Relaxed structures from a DFT study of Sc on Co's site in CoSi (P213)

They can include metastable forms and reference structures, such as a clean host or a free molecule. Learned potentials proposed many of the starting structures, and made any amorphous part.

A periodic cell (Co63ScSi64), relaxed in PBEsol:
128
Lattice="0 8.7707 8.7707 8.7707 0 8.7707 8.7707 8.7707 0" pbc="T T T"
Co 5.025 5.033 0.639
Sc 0.686 0.689 0.687
Co 3.774 2.878 1.545
Co 8.132 7.261 1.538
Co 5.937 3.755 2.836
Co 10.335 8.19 2.755
Co 1.544 3.777 2.877
Si 5.068 5.895 2.884
Co 5.892 8.111 2.863
Si 9.451 10.374 3.102
Si 3.705 3.708 3.707
Co 7.221 5.955 3.729
Si 8.081 8.114 3.676
Co 2.875 1.547 3.775
Co 2.834 5.94 3.753
Co 7.189 10.333 3.772
Co 5.03 0.641 5.027
Co 0.638 5.028 5.031
Co 5.029 5.032 5.03
Co 9.405 5.036 5.017
Co 5.015 9.409 5.034
Si 5.892 2.886 5.069
Si 5.883 7.263 5.08
Si 10.27 7.258 5.074
Co 9.412 9.387 5.076
Si 10.3 11.663 5.11
Co 3.751 2.837 5.938
Co 8.107 2.864 5.893
Si 2.883 5.071 5.893
Si 7.26 5.082 5.884
Co 8.122 7.223 5.928
Co 12.511 7.212 5.934
Si 7.252 9.45 5.902
Si 11.662 9.452 5.909
Co 8.128 11.598 5.938
Co 3.727 7.224 5.953
Co 5.952 3.731 7.223
Co 10.33 3.774 7.191
Co 5.927 8.125 7.222
Co 10.318 8.126 7.22
Co 14.678 8.129 7.198
Co 5.932 12.514 7.21
Co 10.322 12.506 7.226
Si 5.079 5.886 7.261
Si 9.447 5.904 7.253
Co 1.536 8.135 7.259
Si 5.073 10.273 7.257
Si 9.453 10.275 7.277
Si 13.841 10.279 7.257
Si 9.446 14.637 7.26
Co 7.257 1.539 8.133
Si 8.111 3.678 8.083
Co 2.861 5.895 8.109
Co 7.22 5.93 8.124
Co 11.595 5.939 8.13
Si 3.675 8.084 8.113
Si 8.078 8.081 8.08
Si 12.456 8.077 8.078
Co 7.219 10.321 8.124
Co 11.603 10.323 8.13
Si 8.076 12.459 8.075
Si 12.478 12.458 8.081
Co 7.196 14.682 8.127
Co 2.754 10.339 8.188
Co 5.033 5.018 9.407
Co 9.384 5.078 9.414
Si 5.901 7.255 9.449
Si 14.634 7.262 9.448
Co 5.075 9.415 9.386
Co 9.408 9.411 9.41
Co 13.757 9.42 9.397
Si 14.657 11.651 9.443
Co 9.395 13.76 9.419
Si 10.371 3.104 9.453
Si 10.272 7.278 9.455
Si 10.277 11.638 9.458
Si 5.908 11.665 9.451
Si 10.298 15.851 9.453
Co 8.187 2.757 10.337
Si 7.255 5.076 10.271
Si 11.66 5.112 10.302
Co 3.771 7.192 10.332
Co 8.122 7.222 10.32
Co 12.503 7.228 10.324
Si 7.275 9.456 10.274
Si 11.635 9.459 10.278
Si 15.848 9.455 10.3
Co 8.129 11.606 10.321
Co 12.514 11.6 10.321
Si 7.255 13.844 10.277
Si 11.667 13.817 10.279
Si 3.101 9.454 10.372
Co 5.936 8.132 11.596
Co 10.32 8.132 11.605
Si 9.456 10.28 11.637
Co 10.319 12.517 11.598
Co 14.721 12.506 11.588
Si 9.441 14.66 11.649
Si 13.848 14.65 11.646
Si 9.449 5.911 11.663
Si 5.109 10.304 11.662
Si 13.813 10.281 11.668
Co 7.209 5.936 12.512
Si 8.074 8.079 12.458
Si 12.455 8.082 12.479
Co 7.224 10.325 12.504
Co 11.596 10.323 12.516
Si 8.079 12.481 12.457
Si 12.465 12.468 12.467
Si 16.833 12.492 12.483
Co 11.587 14.724 12.504
Si 12.482 16.836 12.491
Si 10.276 7.258 13.842
Co 9.417 9.398 13.759
Si 10.277 11.67 13.815
Co 13.786 13.79 13.788
Si 14.654 16.029 13.832
Si 14.647 11.648 13.85
Si 7.258 9.45 14.636
Si 11.645 13.852 14.649
Co 8.126 7.199 14.68
Si 11.648 9.444 14.659
Co 12.503 11.59 14.723
Si 16.026 13.833 14.655
Si 9.452 10.302 15.85
Si 13.83 14.657 16.027
Si 12.489 12.485 16.834
Si 16.788 16.791 16.79
